Relaxed point defects in Sc4SSe3Cl4 (Cmm2)

Each is one defect in a periodic cell, named by the atoms that it adds and removes. Nearby atoms may have rearranged, and its site needn't be the most stable one. Unless it was free, the lattice is the bulk crystal's, which may come from another functional.

One Cl vacancy (Cl31S8Sc32Se24, charge +1), relaxed in r2SCAN+rVV10:
95
Lattice="0 0 14.7664 -7.4481 10.5756 7.3832 -7.4481 -10.5756 7.3832" pbc="T T T"
S 0 0 0.77
Cl -1.85 -2.623 2.766
Cl -1.85 2.624 2.764
Cl -3.724 -5.281 4.631
Cl -3.724 5.278 4.631
Cl -3.722 -0.002 4.725
Sc -5.584 -5.291 6.323
Sc -5.584 5.293 6.323
Sc -5.648 0.001 6.362
Se -5.588 -2.645 6.531
Se -1.868 -2.611 6.506
Se -5.589 2.646 6.531
Se -1.869 2.61 6.504
Sc -2.079 0.001 6.572
S 0.001 0 8.044
S -7.449 0 8.185
Se -7.449 -5.294 8.28
Se -7.447 5.294 8.28
Se -3.832 0 8.403
Sc -7.448 -7.993 8.459
Sc -3.739 -2.762 8.49
Sc -7.448 -2.605 8.475
Sc -7.449 2.603 8.476
Sc -3.739 2.76 8.49
Sc -7.448 7.991 8.46
Cl -1.854 -2.63 10.134
Cl -1.853 2.632 10.133
Cl -9.306 -2.667 10.155
Cl -5.59 -2.667 10.155
Cl -9.307 2.67 10.155
Cl -5.59 2.669 10.155
Cl -7.448 -5.321 12.033
Cl -7.448 -0.002 12.03
Cl -7.448 5.318 12.032
Cl -11.172 -0.002 12.055
Cl -3.725 -0.001 12.055
Sc -9.315 -5.293 13.705
Sc -5.581 -5.293 13.705
Sc -13.04 0 13.728
Sc -9.303 0 13.727
Sc -5.593 0 13.727
Sc -1.856 0 13.727
Sc -9.315 5.293 13.706
Sc -5.582 5.293 13.706
Se -9.313 -2.652 13.912
Se -5.583 -2.652 13.911
Se -13.027 -2.645 13.905
Se -1.869 -2.646 13.906
Se -13.028 2.645 13.904
Se -1.869 2.644 13.904
Se -9.312 2.65 13.912
Se -5.584 2.65 13.911
S -11.168 -5.279 15.522
S -3.727 -5.279 15.522
S -7.448 0 15.536
S -11.168 5.279 15.522
S -3.728 5.278 15.521
Se -7.448 -5.293 15.657
Se -11.168 0 15.676
Se -3.727 0.001 15.676
Se -7.449 5.293 15.658
Sc -7.448 -7.979 15.839
Sc -7.448 7.975 15.84
Sc -11.175 -2.692 15.865
Sc -3.722 -2.692 15.865
Sc -7.448 -2.584 15.859
Sc -7.448 2.581 15.86
Sc -11.174 2.69 15.864
Sc -3.722 2.69 15.865
Cl -5.595 -7.944 17.517
Cl -9.309 -2.653 17.528
Cl -5.587 -2.653 17.528
Cl -13.046 -2.621 17.532
Cl -13.046 2.624 17.531
Cl -9.31 2.655 17.528
Cl -5.586 2.655 17.529
Cl -5.595 7.945 17.518
Cl -11.173 -5.281 19.397
Cl -7.448 -5.285 19.414
Cl -7.449 -0.002 19.398
Cl -11.172 5.278 19.398
Cl -7.448 5.282 19.414
Cl -7.448 10.573 19.413
Cl -11.175 -0.002 19.49
Sc -9.312 -5.292 21.09
Sc -9.251 0.001 21.128
Sc -9.311 5.292 21.09
Se -13.027 -2.61 21.272
Se -9.309 -2.646 21.299
Sc -12.816 0 21.338
Se -13.028 2.611 21.271
Se -9.308 2.645 21.297
Se -11.064 0 23.172
Sc -11.158 -2.763 23.258
Sc -11.157 2.76 23.256

One Cl vacancy (Cl15S4Sc16Se12, charge +1), relaxed in HSE06:
47
Lattice="-7.4481 0 7.3832 7.4481 0 7.3832 0 10.5756 0" pbc="T T T"
S 0 0 0.752
Se -0.003 5.288 0.851
Sc -0.004 2.601 1.054
Sc -0.001 7.974 1.054
Cl -1.853 2.636 2.737
Cl 1.849 2.636 2.732
Cl -1.853 7.937 2.732
Cl 1.849 7.939 2.737
Cl -3.731 5.288 4.612
Cl -0.002 5.289 4.638
Cl 3.726 5.289 4.613
Cl -3.719 0 4.691
Cl 3.713 0.002 4.697
Sc -5.639 0.001 6.327
Sc -5.594 5.288 6.289
Sc -1.875 5.285 6.282
Sc 1.871 5.283 6.284
Sc 5.588 5.286 6.289
Sc 5.636 10.574 6.329
Se -5.587 2.644 6.515
Se -1.872 2.615 6.483
Se 1.869 2.611 6.486
Se 5.58 2.641 6.513
Se -5.587 7.933 6.513
Se 5.58 7.929 6.517
Se -1.871 7.955 6.487
Se 1.867 7.952 6.483
Sc -2.093 10.573 6.532
Sc 2.084 10.57 6.534
S -0.004 0.002 7.976
S -3.72 5.287 8.093
S 3.716 5.292 8.094
Se -0.003 5.292 8.208
Se -3.834 0 8.373
Se 3.826 0.005 8.368
Sc -0.004 2.592 8.42
Sc 0.001 7.986 8.42
Sc -3.742 2.749 8.463
Sc 3.74 2.752 8.465
Sc -3.746 7.826 8.463
Sc 3.735 7.83 8.465
Cl -1.855 2.63 10.085
Cl 1.849 2.629 10.081
Cl -1.854 7.944 10.079
Cl 1.849 7.942 10.088
Cl -0.002 0 12.006
Cl -0.003 5.287 12.012

One Cl vacancy (Cl15S4Sc16Se12, atomic moments summing to 0.6 μB), relaxed in HSE06:
47
Lattice="-7.4481 0 7.3832 7.4481 0 7.3832 0 10.5756 0" pbc="T T T"
S -0.005 10.574 0.775
Se -0.004 5.285 0.863
Sc -0.003 2.6 1.037
Sc 0 7.972 1.037
Cl 1.849 2.646 2.72
Cl -1.859 2.65 2.717
Cl -1.856 7.93 2.716
Cl 1.853 7.925 2.721
Cl -3.73 5.288 4.627
Cl 3.724 5.286 4.63
Cl -3.718 0.002 4.72
Cl 0 5.287 4.657
Cl 3.711 10.571 4.722
Sc -5.588 5.286 6.315
Sc -1.88 5.286 6.319
Sc 1.874 5.291 6.32
Sc 5.583 5.292 6.316
Sc 5.633 0.003 6.358
Se -1.864 2.617 6.449
Sc -5.64 10.575 6.358
Se -5.593 2.644 6.489
Se 1.855 2.616 6.455
Se 5.584 2.647 6.491
Se -5.589 7.932 6.489
Se 5.587 7.935 6.492
Se -1.859 7.962 6.453
Se 1.863 7.96 6.451
Sc 2.075 0.003 6.569
Sc -2.081 10.573 6.567
S -0.002 10.574 8.019
S -3.735 5.284 8.116
S 3.728 5.287 8.117
Se -0.001 5.285 8.234
Se 3.845 -0.001 8.39
Sc -0.009 2.59 8.389
Sc -3.733 2.737 8.427
Sc 3.726 2.742 8.427
Sc -3.73 7.83 8.428
Sc 3.728 7.835 8.426
Sc 0.002 7.981 8.389
Se -3.852 10.571 8.389
Cl -1.854 2.634 10.073
Cl 1.846 2.629 10.066
Cl -1.85 7.946 10.07
Cl 1.85 7.943 10.07
Cl -0.004 0 12.025
Cl -0.004 5.287 12.031
